Relaxed surfaces of CeZr2N4 (Pnma)

Miller indices refer to the conventional cell with roughly a = 10.6 Å, b = 3.3 Å, c = 10.7 Å. A slab's termination, or an adsorbate's site, needn't be the most stable one. Unless it was free, the lattice is the bulk crystal's, which may come from another functional.

A (001) slab (4 Ce, 16 N and 8 Zr atoms), relaxed in r2SCAN:
28
Lattice="3.2593 0 0 0 10.5891 0 0 0 26.6243" pbc="T T F"
N 0.815 7.679 7.942
Zr 2.444 8.834 8.411
N 0.815 10.456 9.13
N 2.444 5.055 9.611
Zr 0.815 6.313 9.581
Ce 2.444 1.432 9.756
N 2.444 7.983 10.287
N 0.815 2.63 10.871
Ce 0.815 9.131 11.52
Zr 2.444 4.319 11.576
N 2.444 0.303 11.76
N 0.815 5.557 12.041
Zr 0.815 1.56 12.819
N 2.444 8.165 13.205
N 2.444 2.871 13.419
Zr 0.815 6.854 13.805
N 0.815 0.263 14.584
N 2.444 5.598 14.864
Zr 2.444 9.614 15.048
Ce 0.815 3.836 15.104
N 0.815 7.925 15.753
N 2.444 2.688 16.337
Ce 2.444 6.726 16.869
Zr 0.815 1.019 17.044
N 2.444 10.35 17.013
N 0.815 5.161 17.494
Zr 2.444 3.539 18.214
N 0.815 2.385 18.683

A (102) slab (12 Ce, 48 N and 24 Zr atoms), relaxed in r2SCAN:
84
Lattice="3.2593 0 0 0 23.7572 0 0 0 30.1005" pbc="T T F"
Ce 2.444 16.936 8.299
N 0.815 22.25 8.8
N 2.444 14.863 8.921
Ce 0.815 6.292 8.964
N 2.444 7.963 9.039
Zr 0.815 9.731 9.096
N 2.444 19.065 9.098
N 2.444 4.632 9.202
N 2.444 10.979 9.154
N 2.444 1.633 9.352
Zr 0.815 2.87 9.475
N 0.815 16.896 9.735
Zr 0.815 20.34 9.688
Zr 2.444 23.198 9.653
Zr 0.815 14.719 10.241
N 2.444 21.424 10.986
N 0.815 9.702 11.139
N 0.815 6.319 11.214
Zr 2.444 11.529 11.217
Zr 2.444 17.793 11.236
N 0.815 0.17 11.429
N 0.815 3.353 11.498
N 0.815 12.83 11.495
Zr 2.444 4.817 11.714
N 0.815 18.997 11.682
Ce 2.444 8.15 11.821
N 2.444 15.65 11.758
Ce 2.444 1.498 12.372
Ce 0.815 21.925 12.576
N 2.444 11.003 13.516
Ce 0.815 15.554 13.473
N 0.815 8.108 13.612
N 2.444 5.122 13.803
N 2.444 17.515 13.879
Zr 0.815 18.995 13.869
N 2.444 20.529 13.918
N 2.444 23.402 13.977
Zr 0.815 12.248 14.069
N 2.444 13.95 14.095
N 0.815 2.192 14.163
Zr 0.815 6.203 14.737
Zr 2.444 9.152 14.878
Zr 0.815 0.288 15.222
Zr 2.444 3.236 15.364
N 2.444 7.248 15.938
N 0.815 19.247 16.006
Zr 2.444 20.949 16.032
N 0.815 9.795 16.124
N 0.815 12.668 16.183
Zr 2.444 14.202 16.231
N 0.815 15.682 16.222
N 0.815 4.318 16.297
N 2.444 1.332 16.489
Ce 2.444 17.643 16.627
N 0.815 22.194 16.584
Ce 2.444 11.272 17.524
Ce 0.815 7.942 17.729
Ce 0.815 1.289 18.28
N 0.815 17.547 18.342
Zr 0.815 4.623 18.387
N 2.444 14.2 18.419
N 2.444 6.086 18.603
N 2.444 20.367 18.605
N 2.444 9.27 18.671
N 2.444 3.121 18.886
Zr 0.815 15.404 18.865
Zr 0.815 21.667 18.884
N 2.444 23.494 18.961
N 0.815 11.773 19.115
Zr 2.444 18.478 19.859
Zr 0.815 9.999 20.448
Zr 2.444 12.857 20.412
N 2.444 16.301 20.365
Zr 2.444 6.569 20.625
N 0.815 7.806 20.749
N 0.815 4.808 20.899
N 0.815 22.218 20.946
N 0.815 14.132 21.003
Zr 2.444 23.466 21.005
N 0.815 1.476 21.062
Ce 2.444 3.147 21.137
N 0.815 18.334 21.18
N 2.444 10.947 21.301
Ce 0.815 16.261 21.801

A (100) slab (4 Ce, 16 N and 8 Zr atoms), relaxed in r2SCAN:
28
Lattice="3.2593 0 0 0 10.7652 0 0 0 26.8067" pbc="T T F"
N 2.444 2.457 8.386
N 2.444 6.467 8.607
Zr 0.815 1.514 9.236
Ce 2.444 4.444 9.465
Zr 0.815 7.333 9.571
N 2.444 0.464 10.608
N 0.815 3.002 10.628
N 0.815 5.73 10.802
N 2.444 8.265 10.975
Ce 0.815 9.924 11.792
Zr 2.444 2.292 12.016
Zr 2.444 6.393 12.326
N 0.815 1.304 13.076
N 2.444 4.157 13.155
N 0.815 6.608 13.651
N 2.444 9.461 13.73
Zr 0.815 4.373 14.481
Zr 0.815 8.474 14.79
Ce 2.444 0.841 15.014
N 0.815 2.501 15.831
N 2.444 5.036 16.005
N 2.444 7.763 16.178
N 0.815 10.301 16.198
Zr 2.444 3.432 17.236
Ce 0.815 6.321 17.341
Zr 2.444 9.251 17.571
N 0.815 4.299 18.2
N 0.815 8.308 18.42
